Relaxed structures: P-3m1 PtSe2(0001) on P63/mmc MnAs(10-10)

7 cells of PtSe2(0001) on 4 of MnAs(10-10), with [11-20] along [1-210]; the film is strained by +4.6% and −3.7% in the plane and −0.1% along its normal. The learned potential PET-MAD placed the film on the substrate, for up to three pairs of terminations. DFT then relaxed up to 6 Å on each side of the interface, with the rest of the substrate held and the rest of the film rigid, and the same atoms of each slab alone.

The interface (32 As, 32 Mn, 21 Pt and 42 Se atoms), relaxed in r2SCAN+rVV10:
127
Lattice="3.736 0 0 0 22.7432 0 0 0 40.32" pbc="T T F"
As 0 1.421 6.53
As 0 7.107 6.53
As 0 12.793 6.53
As 0 18.479 6.53
Mn 1.868 0 7.608
Mn 1.868 2.843 7.608
Mn 1.868 5.686 7.608
Mn 1.868 8.529 7.608
Mn 1.868 11.372 7.608
Mn 1.868 14.214 7.608
Mn 1.868 17.057 7.608
Mn 1.868 19.9 7.608
As 0 4.264 8.687
As 0 9.95 8.687
As 0 15.636 8.687
As 0 21.322 8.687
As 1.868 1.421 9.765
As 1.868 7.107 9.765
As 1.868 12.793 9.765
As 1.868 18.479 9.765
Mn 0 0 10.844
Mn 0 2.843 10.844
Mn 0 5.686 10.844
Mn 0 8.529 10.844
Mn 0 11.372 10.844
Mn 0 14.214 10.844
Mn 0 17.057 10.844
Mn 0 19.9 10.844
As 1.868 4.264 11.922
As 1.868 9.95 11.922
As 1.868 15.636 11.922
As 1.868 21.322 11.922
As 0 1.421 13.001
As 0 7.107 13.001
As 0 12.793 13.001
As 0 18.479 13.001
Mn 1.872 0.005 14.081
Mn 1.875 2.834 14.084
Mn 1.874 5.694 14.072
Mn 1.873 8.515 14.075
Mn 1.873 11.379 14.074
Mn 1.872 14.198 14.06
Mn 1.872 17.061 14.086
Mn 1.873 19.89 14.075
As 0.01 4.278 15.089
As 0.009 9.947 15.073
As 0.007 15.599 15.067
As 0.008 21.305 15.086
As 1.9 1.41 16.319
As 1.929 7.088 16.303
As 1.909 12.808 16.286
As 1.884 18.5 16.307
Mn 0.036 2.886 17.237
Mn 0.063 8.566 17.233
Mn 0.053 11.349 17.228
Mn 0.023 17.008 17.176
Mn 0.034 22.679 17.239
Mn 0.066 5.642 17.285
Mn 0.035 14.238 17.292
Mn 0.015 19.932 17.296
As 1.901 15.652 18.25
As 1.929 4.255 18.333
As 1.938 9.959 18.273
As 1.892 21.328 18.316
Se 3.446 13.283 20.672
Se 2.325 0.377 20.793
Se 2.857 6.785 20.771
Se 1.257 10.018 20.819
Se 1.788 16.576 20.793
Se 0.216 19.805 20.752
Se 0.725 3.529 20.868
Pt 1.537 12.219 22.017
Pt 3.631 15.439 22.04
Pt 0.951 5.715 22.109
Pt 3.06 8.916 22.134
Pt 2.049 18.744 22.095
Pt 0.422 21.987 22.069
Pt 2.541 2.464 22.207
Se 3.364 11.132 23.329
Se 1.731 14.358 23.328
Se 0.622 1.336 23.446
Se 2.791 4.663 23.424
Se 1.135 7.84 23.427
Se 0.139 17.603 23.352
Se 2.265 20.918 23.362
Se 2.637 0.23 25.999
Se 1.036 3.479 25.999
Se 3.171 6.728 25.999
Se 1.57 9.977 25.999
Se 3.705 13.226 25.999
Se 2.103 16.475 25.999
Se 0.502 19.724 25.999
Pt 2.857 2.391 27.3
Pt 1.256 5.64 27.3
Pt 3.391 8.889 27.3
Pt 1.79 12.138 27.3
Pt 0.189 15.387 27.3
Pt 2.324 18.637 27.3
Pt 0.723 21.886 27.3
Se 0.946 1.303 28.599
Se 3.08 4.552 28.599
Se 1.479 7.801 28.599
Se 3.614 11.05 28.599
Se 2.013 14.299 28.599
Se 0.412 17.548 28.599
Se 2.547 20.797 28.599
Se 2.865 0.215 31.286
Se 1.264 3.464 31.286
Se 3.399 6.713 31.286
Se 1.798 9.962 31.286
Se 0.196 13.211 31.286
Se 2.331 16.46 31.286
Se 0.73 19.709 31.286
Pt 3.097 2.373 32.571
Pt 1.496 5.623 32.571
Pt 3.63 8.872 32.571
Pt 2.029 12.121 32.571
Pt 0.428 15.37 32.571
Pt 2.563 18.619 32.571
Pt 0.962 21.868 32.571
Se 1.192 1.285 33.874
Se 3.327 4.534 33.874
Se 1.726 7.783 33.874
Se 0.125 11.032 33.874
Se 2.26 14.281 33.874
Se 0.658 17.53 33.874
Se 2.793 20.779 33.874

The strained slab of P-3m1 PtSe2(0001) alone (21 Pt and 42 Se atoms), relaxed in r2SCAN+rVV10:
63
Lattice="3.736 0 0 0 22.7432 0 0 0 26.88" pbc="T T F"
Se 2.533 0.21 6.87
Se 0.932 3.459 6.87
Se 3.067 6.708 6.87
Se 1.466 9.957 6.87
Se 3.6 13.206 6.87
Se 1.999 16.455 6.87
Se 0.398 19.704 6.87
Pt 2.764 2.369 8.173
Pt 1.163 5.619 8.173
Pt 3.298 8.867 8.173
Pt 1.697 12.117 8.173
Pt 0.095 15.366 8.173
Pt 2.23 18.615 8.173
Pt 0.629 21.864 8.173
Se 0.859 1.28 9.456
Se 2.994 4.529 9.456
Se 1.393 7.778 9.456
Se 3.527 11.027 9.456
Se 1.926 14.276 9.456
Se 0.325 17.525 9.456
Se 2.46 20.774 9.456
Se 2.785 0.198 12.135
Se 1.184 3.447 12.135
Se 3.318 6.696 12.135
Se 1.717 9.945 12.135
Se 0.116 13.194 12.135
Se 2.251 16.444 12.135
Se 0.65 19.692 12.135
Pt 3.005 2.36 13.436
Pt 1.404 5.609 13.436
Pt 3.539 8.858 13.436
Pt 1.938 12.107 13.436
Pt 0.337 15.356 13.436
Pt 2.471 18.605 13.436
Pt 0.87 21.854 13.436
Se 1.093 1.272 14.735
Se 3.228 4.521 14.735
Se 1.627 7.77 14.735
Se 0.026 11.019 14.735
Se 2.161 14.268 14.735
Se 0.559 17.517 14.735
Se 2.694 20.766 14.735
Se 3.013 0.183 17.422
Se 1.411 3.432 17.422
Se 3.546 6.681 17.422
Se 1.945 9.93 17.422
Se 0.344 13.18 17.422
Se 2.479 16.428 17.422
Se 0.878 19.677 17.422
Pt 3.244 2.342 18.707
Pt 1.643 5.591 18.707
Pt 0.042 8.84 18.707
Pt 2.177 12.089 18.707
Pt 0.576 15.338 18.707
Pt 2.711 18.587 18.707
Pt 1.109 21.836 18.707
Se 1.34 1.254 20.01
Se 3.474 4.503 20.01
Se 1.873 7.752 20.01
Se 0.272 11.001 20.01
Se 2.407 14.25 20.01
Se 0.806 17.499 20.01
Se 2.941 20.748 20.01
